Relaxed structures from a DFT study of B on Ge's site next to a vacancy of Si in SiGe (F-43m)

They can include metastable forms and reference structures, such as a clean host or a free molecule. Learned potentials proposed many of the starting structures, and made any amorphous part.

A periodic cell (BGe127Si127, charge +1), relaxed in DD-r2SCAN (7.7% exact exchange):
255
Lattice="-11.077 11.077 11.077 11.077 -11.077 11.077 11.077 11.077 -11.077" pbc="T T T"
Si 9.691 9.695 -9.69
Ge 13.843 8.306 -8.305
Si 6.924 9.694 -6.918
Si 12.457 9.689 -6.923
Ge 13.841 5.538 -5.535
Ge 5.537 8.306 -5.539
Ge 11.076 8.303 -5.535
Ge 8.316 11.076 -5.529
Ge 5.542 13.844 -5.54
Si 6.916 6.902 -4.172
Si 4.15 9.692 -4.15
Si 6.925 12.461 -4.153
Si 4.159 15.229 -4.156
Si 15.228 4.166 -4.142
Si 12.461 6.923 -4.149
Si 9.704 9.691 -4.142
Ge 5.533 5.513 -2.792
Ge 11.073 5.536 -2.773
Ge 8.31 8.293 -2.78
Ge 5.54 11.075 -2.769
Ge 2.777 13.846 -2.772
Ge 2.764 19.38 -2.759
Si 4.153 1.386 -1.385
Si 9.691 1.384 -1.386
Si 6.922 4.153 -1.386
Si 12.46 4.157 -1.386
Si 4.151 6.912 -1.396
Si 9.694 6.922 -1.386
Si 1.377 9.698 -1.376
Si 6.922 9.683 -1.392
Si 4.156 12.46 -1.384
Si 1.402 15.243 -1.396
Ge 2.77 0.004 0.002
Ge 19.387 0.002 -0.002
Ge 0 2.771 0
Ge 5.534 2.773 -0.001
Ge 11.077 2.77 -0.001
Ge 16.611 2.77 -0.004
Ge 2.754 5.55 -0.003
Ge 8.308 5.54 -0.001
Ge 13.849 5.545 0.001
Ge 5.537 8.299 -0.008
Ge 11.083 8.311 0.001
Ge 2.771 11.077 0.003
Ge 8.308 11.073 -0.004
Ge 5.539 13.849 -0.002
Ge 0.026 13.86 -0.015
Ge 2.777 16.618 0.001
Ge 0.002 19.393 0.001
Si 15.225 -1.383 1.383
Si 1.383 1.387 1.386
Si 6.923 1.385 1.384
Si 12.46 1.384 1.383
Si 18 1.385 1.384
Si -1.386 4.155 1.386
Si 4.144 4.161 1.385
Si 9.697 4.159 1.382
Si 15.231 4.155 1.384
Si 1.362 6.942 1.391
Si 6.922 6.922 1.383
Si 12.473 6.935 1.383
Si 4.155 9.687 1.383
Si 9.692 9.693 1.384
Si 1.384 12.463 1.384
Si 6.923 12.462 1.384
Si 4.156 15.23 1.387
Si 1.382 17.998 1.377
Ge 13.846 -2.771 2.771
Ge 19.381 -2.766 2.769
Ge 0 0.002 2.771
Ge 5.537 -0.001 2.77
Ge 11.077 -0.002 2.767
Ge 16.614 -0.001 2.77
Ge -2.766 2.77 2.773
Ge 2.759 2.778 2.771
Ge 8.31 2.772 2.768
Ge 13.847 2.767 2.765
Ge 5.536 5.539 2.767
Ge 11.085 5.547 2.77
Ge 16.612 5.539 2.772
Ge -0.027 5.561 2.774
Ge 2.767 8.308 2.771
Ge 8.305 8.309 2.765
Ge 0.001 11.076 2.77
Ge 5.537 11.076 2.77
Ge 11.077 11.075 2.772
Ge 2.771 13.844 2.769
Ge -0.003 16.613 2.774
Si 12.463 4.152 4.148
Si 9.69 6.925 4.148
Si -1.423 6.962 4.148
Si -1.443 12.435 4.105
Si 1.377 15.223 4.149
Si -1.394 17.993 4.149
Si 15.227 -4.154 4.157
Si 6.925 -1.39 4.152
Si 12.457 -1.385 4.157
Si -1.378 1.384 4.163
Si 4.148 1.387 4.152
Si 9.691 1.383 4.151
Si 15.229 1.386 4.155
Si -4.154 4.155 4.154
Si 1.372 4.166 4.156
Si 6.921 4.153 4.151
Si 4.153 6.92 4.157
Si 15.222 6.913 4.163
Si 1.384 9.689 4.158
Si 6.924 9.691 4.155
Si 12.451 9.684 4.163
Si 4.155 12.464 4.159
Si 4.15 17.997 4.154
Ge 5.537 -2.769 5.54
Ge 11.076 -2.772 5.543
Ge 2.769 -0.001 5.54
Ge 8.304 0 5.536
Ge 13.843 -0.003 5.541
Ge 5.538 2.766 5.536
Ge 11.079 2.769 5.53
Ge -2.771 5.545 5.536
Ge 2.766 5.538 5.543
Ge 8.307 5.541 5.53
Ge 13.841 5.528 5.544
Ge -0.012 8.311 5.536
Ge 5.535 8.306 5.541
Ge 11.066 8.303 5.544
Ge -2.848 11.065 5.486
Ge 2.767 11.076 5.539
Ge 8.305 11.081 5.537
Ge -0.035 13.845 5.509
Ge 5.537 13.855 5.548
Ge -2.772 16.581 5.509
Ge 8.31 -5.527 5.553
Ge 0.01 2.772 5.553
Si 9.694 -6.921 6.924
Si 12.461 -4.159 6.924
Si 6.916 -4.135 6.945
Si 4.15 -1.388 6.923
Si 9.683 -1.379 6.93
Si 1.403 1.378 6.944
Si 6.924 1.386 6.923
Si 12.459 1.393 6.925
Si 4.159 4.145 6.93
Si -1.384 4.157 6.924
Si 9.703 4.166 6.905
Si -4.153 6.935 6.912
Si 1.379 6.923 6.924
Si 6.931 6.921 6.925
Si 12.463 6.925 6.921
Si -6.932 9.684 6.933
Si -1.423 9.699 6.885
Si 4.153 9.689 6.927
Si 9.69 9.698 6.921
Si -4.158 12.458 6.922
Si 1.363 12.455 6.905
Si 6.922 12.464 6.924
Si -1.396 15.22 6.917
Ge 8.308 -8.306 8.307
Ge 5.534 -5.516 8.334
Ge 11.073 -5.534 8.311
Ge 2.772 -2.766 8.319
Ge 13.841 -2.772 8.309
Ge 8.305 -2.739 8.343
Ge 0.022 -0.004 8.334
Ge 5.537 -0.001 8.306
Ge 11.073 -0.004 8.311
Ge -2.768 2.77 8.307
Ge 2.799 2.767 8.342
Ge 8.322 2.784 8.281
Ge -5.539 5.547 8.3
Ge 0.004 5.535 8.311
Ge 5.534 5.536 8.311
Ge 11.081 5.543 8.304
Ge -2.771 8.311 8.302
Ge 2.766 8.303 8.309
Ge 8.306 8.316 8.305
Ge -5.542 11.074 8.308
Ge -0.026 11.073 8.285
Ge 5.536 11.079 8.308
Ge -2.776 13.841 8.309
Ge 2.754 13.849 8.297
Si 9.697 -9.69 9.688
Si 6.922 -6.922 9.693
Si 12.46 -6.921 9.69
Si 4.16 -4.115 9.73
Si 9.681 -4.147 9.703
Si 1.422 -1.378 9.73
Si -1.384 1.384 9.693
Si 9.69 1.422 9.694
Si 1.391 4.143 9.703
Si -4.152 4.159 9.688
Si 6.96 4.152 9.694
Si -6.918 6.925 9.695
Si -1.383 6.922 9.69
Si 4.159 6.916 9.701
Si 9.703 6.941 9.681
Si -9.691 9.698 9.694
Si -4.154 9.693 9.692
Si 1.372 9.69 9.681
Si 6.921 9.695 9.693
Si 4.144 12.461 9.685
Si 6.896 -1.334 9.752
Si 4.203 1.358 9.751
Ge 8.301 -5.539 11.083
Ge 11.041 -2.738 11.079
Ge 8.28 0.111 11.103
Ge 5.647 2.743 11.101
Ge -0.001 2.763 11.083
Ge -2.768 5.54 11.077
Ge 2.8 5.503 11.079
Ge 8.321 5.565 11.063
Ge -5.535 8.309 11.079
Ge 0.011 8.293 11.074
Ge 5.538 8.31 11.08
Ge -2.766 11.073 11.076
Ge 2.76 11.076 11.069
Ge 5.526 -2.716 11.156
Ge 2.821 -0.012 11.156
Si 9.691 4.153 12.423
Si 6.919 -4.152 12.465
Si 9.631 -1.333 12.488
Si 1.386 1.381 12.465
Si 4.205 4.094 12.488
Si -1.384 4.153 12.463
Si -4.152 6.922 12.463
Si 1.403 6.902 12.468
Si 6.924 6.923 12.461
Si -6.925 9.691 12.46
Si -1.378 9.683 12.462
Si 4.263 -1.274 12.645
Ge 8.287 2.748 13.743
Ge -5.537 5.539 13.848
Ge 5.537 5.54 13.847
Ge -2.761 8.299 13.848
Ge 2.776 -2.762 13.869
Ge 8.229 -2.716 13.859
Ge 2.821 2.691 13.859
Ge -2.769 2.773 13.851
Ge 0.022 5.513 13.851
B 5.217 -0.321 14.167
Si 6.739 -1.274 15.121
Si 4.263 1.201 15.121
Si -1.385 1.386 15.231
Si 1.422 4.116 15.225
Si 6.896 4.096 15.182
Si -4.155 4.161 15.241
Si -1.373 6.911 15.233
Ge 5.515 -2.762 16.608
Ge 2.776 -0.022 16.608
Ge 5.526 2.691 16.563
Ge 0.006 2.768 16.613
Ge 2.772 5.527 16.613
Si 1.396 1.386 17.989
Si 4.16 4.116 17.962
Ge 0.007 0 19.377
Ge 2.771 2.768 19.379

A periodic cell (BGe127Si127, net moment 1 μB), relaxed in DD-r2SCAN (7.7% exact exchange):
255
Lattice="-11.077 11.077 11.077 11.077 -11.077 11.077 11.077 11.077 -11.077" pbc="T T T"
Ge 11.071 11.077 -8.31
Si 6.925 9.689 -6.917
Si 12.454 9.69 -6.928
Ge 13.843 5.538 -5.534
Ge 5.537 8.298 -5.539
Ge 11.076 8.305 -5.534
Ge 8.315 11.074 -5.529
Ge 5.541 13.846 -5.539
Si 6.923 6.918 -4.152
Si 6.924 12.461 -4.152
Si 4.155 15.228 -4.152
Si 9.691 4.153 -4.145
Si 15.231 4.168 -4.139
Si 12.462 6.924 -4.147
Si 9.706 9.693 -4.139
Ge 2.771 2.773 -2.771
Ge 8.305 2.767 -2.763
Ge 13.845 2.772 -2.766
Ge 5.532 5.519 -2.786
Ge 11.078 5.54 -2.764
Ge 8.31 8.307 -2.766
Ge 5.537 11.074 -2.77
Ge 2.768 13.846 -2.768
Ge 2.763 19.379 -2.756
Si 4.151 1.387 -1.382
Si 9.694 1.383 -1.383
Si 15.231 1.384 -1.383
Si 6.921 4.156 -1.383
Si 12.466 4.159 -1.38
Si 4.146 6.917 -1.395
Si 9.697 6.928 -1.38
Si 6.922 9.693 -1.383
Si 4.15 12.458 -1.384
Ge 2.767 0.003 0.003
Ge 5.53 2.778 0.002
Ge 11.081 2.77 0
Ge 16.618 2.771 0
Ge 8.308 5.543 0
Ge 13.853 5.548 0.003
Ge 2.737 5.568 0.001
Ge 5.533 8.304 -0.006
Ge 11.086 8.315 0.003
Ge 2.76 11.081 0.004
Ge 8.309 11.081 0
Ge 5.536 13.847 -0.003
Ge 2.768 16.614 0.002
Ge -0.003 19.384 0.002
Si 4.154 -1.383 1.384
Si 20.764 -1.387 1.386
Si 1.379 1.388 1.385
Si 6.925 1.388 1.383
Si 12.464 1.382 1.383
Si 18.002 1.385 1.387
Si 4.134 4.172 1.383
Si 9.699 4.161 1.382
Si 15.236 4.158 1.385
Si 6.92 6.926 1.383
Si 12.477 6.94 1.384
Si 1.335 6.971 1.385
Si 4.148 9.692 1.383
Si 9.696 9.698 1.385
Si 1.37 12.467 1.385
Si 6.922 12.464 1.387
Si 4.15 15.226 1.386
Si 1.384 18 1.385
Ge 2.769 -2.769 2.769
Ge 5.54 0.002 2.768
Ge 11.082 -0.006 2.766
Ge 16.615 -0.004 2.772
Ge -2.767 2.772 2.773
Ge 2.756 2.782 2.768
Ge 8.312 2.774 2.766
Ge 13.852 2.768 2.764
Ge 5.532 5.544 2.766
Ge -0.031 5.571 2.772
Ge 11.088 5.55 2.769
Ge 2.756 8.317 2.771
Ge 8.306 8.314 2.764
Ge -0.032 11.096 2.768
Ge 5.534 11.078 2.772
Ge 2.762 13.844 2.772
Ge -0.001 16.615 2.773
Ge 5.538 16.61 2.767
Ge -2.772 19.378 2.772
Si 6.927 -1.391 4.148
Si 4.147 1.389 4.148
Si 9.693 1.381 4.148
Si 6.919 4.156 4.148
Si 12.467 4.153 4.145
Si 9.691 6.929 4.145
Si -1.428 6.976 4.141
Si 1.364 9.701 4.147
Si -1.419 12.473 4.145
Si -4.143 15.197 4.145
Si 4.151 17.993 4.15
Si 12.463 -1.392 4.154
Si -1.382 1.385 4.16
Si 15.229 1.384 4.157
Si -4.154 4.158 4.155
Si 1.368 4.172 4.153
Si 4.146 6.925 4.154
Si 15.225 6.919 4.164
Si 6.922 9.691 4.157
Si 12.457 9.688 4.164
Si 4.149 12.464 4.16
Si 1.377 15.227 4.159
Si -1.389 17.993 4.159
Ge 8.31 -5.532 5.546
Ge 5.537 -2.776 5.529
Ge 11.077 -2.772 5.542
Ge 2.762 -0.001 5.529
Ge 8.305 0 5.532
Ge 13.84 -0.003 5.543
Ge 0.006 2.772 5.546
Ge 5.538 2.767 5.532
Ge 11.082 2.769 5.524
Ge 2.766 5.539 5.542
Ge 8.307 5.545 5.525
Ge 13.843 5.531 5.543
Ge -2.77 5.552 5.534
Ge -0.014 8.316 5.535
Ge 5.535 8.302 5.543
Ge 11.069 8.305 5.543
Ge -2.838 11.077 5.49
Ge 2.759 11.076 5.538
Ge 8.307 11.08 5.538
Ge -0.014 13.844 5.541
Ge 5.535 13.854 5.548
Ge -2.772 16.602 5.541
Si 9.698 -6.92 6.922
Si 12.463 -4.159 6.921
Si 6.919 -4.139 6.934
Si 4.144 -1.394 6.902
Si 9.684 -1.38 6.927
Si 15.225 -1.389 6.924
Si 1.399 1.381 6.934
Si 6.922 1.384 6.918
Si 12.45 1.389 6.929
Si 4.158 4.146 6.927
Si -1.382 4.161 6.922
Si 9.705 4.167 6.894
Si -4.152 6.937 6.915
Si 1.379 6.925 6.921
Si 6.927 6.912 6.929
Si 12.462 6.924 6.924
Si -6.931 9.685 6.94
Si -1.423 9.703 6.889
Si 4.149 9.687 6.924
Si 9.689 9.694 6.925
Si -4.155 12.461 6.927
Si 1.379 12.462 6.925
Si 6.921 12.463 6.925
Ge 8.31 -8.305 8.305
Ge 5.536 -5.514 8.331
Ge 11.071 -5.526 8.313
Ge 2.772 -2.766 8.314
Ge 13.832 -2.767 8.312
Ge 8.296 -2.742 8.328
Ge 0.024 -0.001 8.331
Ge 5.522 -0.016 8.279
Ge 11.053 0.007 8.32
Ge -2.767 2.772 8.305
Ge 2.795 2.758 8.328
Ge 8.327 2.789 8.267
Ge -5.54 5.546 8.301
Ge 0.011 5.533 8.313
Ge 5.545 5.515 8.32
Ge 11.078 5.54 8.303
Ge -2.766 8.31 8.306
Ge 2.771 8.294 8.312
Ge 8.306 8.307 8.309
Ge -5.539 11.077 8.313
Ge -0.02 11.071 8.291
Ge 5.535 11.076 8.307
Si 9.695 -9.69 9.689
Si 6.925 -6.918 9.693
Si 12.456 -6.916 9.691
Si 4.161 -4.112 9.729
Si 9.677 -4.134 9.701
Si 1.426 -1.377 9.729
Si 12.439 -1.373 9.701
Si 6.897 -1.337 9.719
Si -1.38 1.387 9.693
Si 4.201 1.359 9.719
Si 9.655 1.416 9.702
Si 1.404 4.14 9.701
Si 6.954 4.117 9.701
Si -4.152 4.157 9.689
Si 12.462 4.156 9.69
Si -6.922 6.92 9.698
Si -1.378 6.919 9.691
Si 4.165 6.901 9.701
Si 9.694 6.924 9.69
Si -9.696 9.694 9.698
Si -4.153 9.691 9.695
Si 1.378 9.685 9.682
Si 6.919 9.69 9.693
Ge 11.074 -8.303 11.077
Ge 8.302 -5.531 11.082
Ge 5.529 -2.709 11.141
Ge 10.994 -2.691 11.09
Ge 2.829 -0.008 11.141
Ge 8.106 0.221 11.101
Ge 5.759 2.568 11.1
Ge 0.007 2.764 11.082
Ge 11.072 2.78 11.072
Ge -2.765 5.536 11.077
Ge 2.847 5.456 11.09
Ge 8.318 5.534 11.072
Ge -5.536 8.306 11.08
Ge 0.028 8.277 11.078
Ge 5.542 8.299 11.081
Ge -2.761 11.069 11.079
Ge 2.765 11.072 11.071
Ge 8.308 11.075 11.074
Si 9.688 -6.916 12.463
Si 6.917 -4.14 12.462
Si 9.553 -1.252 12.463
Si 1.397 1.379 12.462
Si 4.286 4.015 12.463
Si -1.378 4.15 12.463
Si 9.686 4.148 12.466
Si -4.151 6.918 12.462
Si 1.432 6.874 12.462
Si 6.928 6.909 12.462
Si -1.368 9.673 12.46
Si 4.153 9.687 12.46
Si 4.27 -1.268 12.639
Ge 5.539 -5.532 13.849
Ge 0.006 0.001 13.849
Ge 8.286 2.748 13.803
Ge 0.032 5.508 13.849
Ge 5.556 5.507 13.845
Ge -2.757 8.295 13.846
Ge 2.778 8.295 13.848
Ge 2.783 -2.755 13.866
Ge 8.224 -2.696 13.85
Ge 2.842 2.687 13.85
Ge -2.767 2.772 13.85
B 5.218 -0.32 14.169
Si 6.742 -1.265 15.127
Si 4.273 1.204 15.127
Si -1.381 1.385 15.232
Si 1.437 4.111 15.218
Si -4.154 4.157 15.237
Si -1.367 6.907 15.23
Si 4.162 6.903 15.224
Ge 5.519 -2.756 16.613
Ge 2.782 -0.019 16.613
Ge 5.538 2.701 16.567
Ge 0.013 2.769 16.611
Ge 2.777 5.525 16.612
Si 1.398 1.387 17.992
Si 4.164 4.116 17.966
Ge 0.007 -0.001 19.378

A periodic cell (BGe127Si127, charge -1, net moment 2 μB), relaxed in DD-r2SCAN (7.7% exact exchange):
255
Lattice="-11.077 11.077 11.077 11.077 -11.077 11.077 11.077 11.077 -11.077" pbc="T T T"
Si 9.69 9.69 -9.689
Si 6.927 9.689 -6.92
Ge 13.839 5.537 -5.537
Ge 11.075 8.301 -5.537
Ge 8.315 11.074 -5.531
Ge 5.541 13.846 -5.54
Si 6.926 6.908 -4.168
Si 4.152 9.689 -4.154
Si 6.924 12.46 -4.153
Si 4.154 15.228 -4.153
Si 15.23 4.169 -4.141
Si 12.465 6.927 -4.147
Si 9.707 9.692 -4.141
Ge 5.536 5.516 -2.795
Ge 11.074 5.536 -2.775
Ge 8.308 8.3 -2.775
Ge 5.537 11.075 -2.769
Ge 2.767 13.846 -2.768
Ge 2.765 19.381 -2.763
Si 6.924 4.153 -1.39
Si 12.463 4.16 -1.386
Si 4.152 6.91 -1.4
Si 9.698 6.926 -1.386
Si 6.923 9.688 -1.388
Si 4.151 12.459 -1.383
Si 1.382 15.229 -1.382
Ge 2.77 0.003 0.001
Ge 8.31 -0.001 -0.001
Ge 0.001 2.772 -0.001
Ge 5.537 2.772 -0.001
Ge 11.078 2.771 -0.003
Ge 16.614 2.771 -0.002
Ge 2.761 5.545 -0.001
Ge 8.309 5.541 -0.003
Ge 13.852 5.548 -0.001
Ge 5.535 8.3 -0.008
Ge 11.086 8.315 -0.001
Ge 2.761 11.078 0.003
Ge 8.309 11.076 -0.002
Ge 5.536 13.85 -0.004
Ge 2.767 16.614 0.001
Ge -0.002 19.383 0.001
Si 4.153 -1.385 1.386
Si 1.383 1.387 1.386
Si 6.925 1.387 1.385
Si 12.46 1.383 1.383
Si 18.002 1.385 1.383
Si 4.148 4.158 1.384
Si 9.698 4.16 1.383
Si 15.232 4.157 1.385
Si 1.369 6.938 1.382
Si 6.921 6.922 1.383
Si 12.477 6.939 1.384
Si 4.15 9.69 1.381
Si 9.695 9.694 1.385
Si 1.369 12.463 1.384
Si 6.923 12.464 1.383
Si 4.151 15.23 1.388
Si 1.377 17.993 1.386
Ge 0 -0.001 2.771
Ge 5.539 0.001 2.773
Ge 11.077 -0.002 2.77
Ge 16.616 -0.003 2.768
Ge -2.767 2.771 2.77
Ge 2.761 2.778 2.773
Ge 8.311 2.773 2.771
Ge 13.847 2.769 2.767
Ge 5.536 5.539 2.77
Ge 11.087 5.549 2.77
Ge -0.023 5.564 2.771
Ge 2.762 8.31 2.771
Ge 8.306 8.309 2.767
Ge -0.024 11.08 2.767
Ge 5.535 11.078 2.768
Ge 2.761 13.844 2.768
Ge -0.018 16.598 2.761
Ge 2.766 19.382 2.77
Si -1.425 6.969 4.141
Si 1.372 9.7 4.146
Si -1.446 12.482 4.093
Si 4.152 -4.154 4.158
Si 1.384 -1.386 4.158
Si 6.927 -1.388 4.158
Si 12.461 -1.388 4.156
Si -1.381 1.386 4.159
Si 4.15 1.389 4.158
Si 9.69 1.382 4.157
Si 15.23 1.383 4.154
Si -4.155 4.157 4.153
Si 1.371 4.169 4.155
Si 6.92 4.153 4.157
Si 12.46 4.151 4.153
Si 4.149 6.923 4.156
Si 9.689 6.922 4.153
Si 15.225 6.92 4.16
Si 6.921 9.692 4.154
Si 12.458 9.687 4.159
Si 4.15 12.466 4.157
Si 1.372 15.227 4.152
Si -1.389 17.988 4.152
Ge 8.308 -5.532 5.547
Ge 5.537 -2.767 5.545
Ge 11.075 -2.77 5.545
Ge 16.614 -2.775 5.537
Ge 2.771 -0.001 5.545
Ge 8.304 0.001 5.546
Ge 13.843 -0.001 5.542
Ge 0.006 2.77 5.547
Ge 5.539 2.766 5.546
Ge 11.075 2.769 5.54
Ge -2.769 5.548 5.532
Ge 2.768 5.537 5.545
Ge 8.307 5.537 5.54
Ge 13.842 5.533 5.542
Ge -0.011 8.315 5.532
Ge 5.537 8.305 5.542
Ge 11.071 8.304 5.542
Ge -2.831 11.082 5.473
Ge 2.762 11.076 5.537
Ge 8.306 11.08 5.537
Ge -0.032 13.833 5.512
Ge 5.535 13.855 5.546
Ge -2.784 16.585 5.512
Si 9.698 -6.922 6.921
Si 12.465 -4.161 6.919
Si 6.926 -4.139 6.938
Si 4.161 -1.377 6.935
Si 9.688 -1.383 6.936
Si 1.399 1.388 6.938
Si 6.923 1.386 6.938
Si 12.454 1.383 6.93
Si 4.155 4.15 6.936
Si -1.384 4.16 6.921
Si 9.69 4.152 6.925
Si -4.153 6.939 6.907
Si 1.377 6.927 6.919
Si 6.921 6.916 6.93
Si 12.459 6.921 6.925
Si -6.929 9.687 6.927
Si -1.425 9.706 6.878
Si 4.149 9.691 6.923
Si 9.689 9.693 6.924
Si -4.155 12.461 6.911
Si 1.369 12.465 6.909
Si 6.921 12.464 6.924
Si -1.389 15.227 6.912
Ge 8.309 -8.305 8.306
Ge 5.536 -5.513 8.331
Ge 11.074 -5.533 8.311
Ge 2.775 -2.762 8.318
Ge 13.839 -2.77 8.31
Ge 8.293 -2.742 8.339
Ge 0.025 -0.002 8.331
Ge 5.54 0.003 8.331
Ge 11.059 0.009 8.325
Ge -2.767 2.771 8.306
Ge 2.795 2.756 8.339
Ge 8.312 2.774 8.318
Ge -5.54 5.549 8.297
Ge 0.005 5.536 8.311
Ge 5.547 5.521 8.325
Ge 11.075 5.537 8.309
Ge -2.769 8.314 8.298
Ge 2.768 8.301 8.31
Ge 8.307 8.306 8.309
Ge -5.538 11.079 8.302
Ge -0.023 11.075 8.282
Ge 5.536 11.076 8.308
Ge -2.772 13.844 8.301
Ge 2.761 13.847 8.302
Si 6.924 -6.917 9.694
Si 12.463 -6.922 9.686
Si 4.167 -4.108 9.732
Si 9.688 -4.142 9.696
Si 1.43 -1.371 9.732
Si 12.449 -1.383 9.697
Si -1.38 1.386 9.694
Si 9.657 1.376 9.728
Si 6.914 4.119 9.728
Si -4.153 4.16 9.687
Si 1.396 4.15 9.696
Si -6.923 6.922 9.696
Si -1.384 6.926 9.686
Si 4.155 6.911 9.697
Si 9.69 6.921 9.695
Si -9.694 9.693 9.696
Si -4.155 9.694 9.689
Si 1.371 9.692 9.677
Si 6.92 9.69 9.694
Si -6.922 12.461 9.689
Si -1.386 12.463 9.687
Si 4.148 12.463 9.689
Si 6.942 -1.324 9.754
Si 4.214 1.404 9.754
Ge 8.305 -5.532 11.079
Ge 5.542 -2.703 11.138
Ge 11.045 -2.742 11.091
Ge 2.835 0.004 11.138
Ge 0.006 2.767 11.079
Ge 11.066 2.774 11.072
Ge -2.767 5.541 11.076
Ge 2.795 5.508 11.091
Ge 8.312 5.528 11.072
Ge -5.536 8.309 11.078
Ge 0.006 8.3 11.076
Ge 5.539 8.3 11.08
Ge 2.761 11.074 11.069
Ge 8.311 11.075 11.073
Ge 8.188 0.16 11.196
Ge 5.698 2.65 11.196
Si 9.631 -1.324 12.442
Si 4.214 4.093 12.442
Si 9.691 -6.918 12.461
Si 6.922 -4.141 12.462
Si 1.397 1.384 12.462
Si 9.657 4.119 12.47
Si -1.38 4.153 12.461
Si -4.153 6.922 12.463
Si 1.399 6.908 12.459
Si 6.923 6.908 12.461
Si -1.381 9.688 12.461
Si 4.15 9.689 12.458
Si 4.275 -1.263 12.631
Ge 8.188 2.651 13.686
Ge 5.539 -5.533 13.845
Ge 8.246 -2.703 13.842
Ge 0.005 0.002 13.845
Ge 2.835 2.708 13.842
Ge -2.768 2.772 13.847
Ge -5.54 5.539 13.848
Ge 0.025 5.516 13.849
Ge 5.541 5.515 13.844
Ge -2.762 8.3 13.85
Ge 2.771 8.302 13.848
Ge 8.304 8.3 13.845
Ge 2.787 -2.751 13.859
B 5.226 -0.312 14.159
Si 6.753 -1.263 15.11
Si 4.275 1.215 15.109
Si -1.382 1.384 15.23
Si 1.43 4.114 15.218
Si 6.942 4.093 15.17
Si -4.154 4.158 15.236
Si -1.37 6.91 15.232
Si 4.161 6.912 15.223
Ge 5.543 2.708 16.55
Ge 5.526 -2.751 16.598
Ge 2.787 -0.012 16.598
Ge 0.009 2.771 16.609
Ge 2.775 5.528 16.609
Si 1.4 1.386 17.984
Si 4.167 4.114 17.955
Ge 0.01 0 19.374
Ge 2.775 2.77 19.375
Si -1.379 1.386 20.764
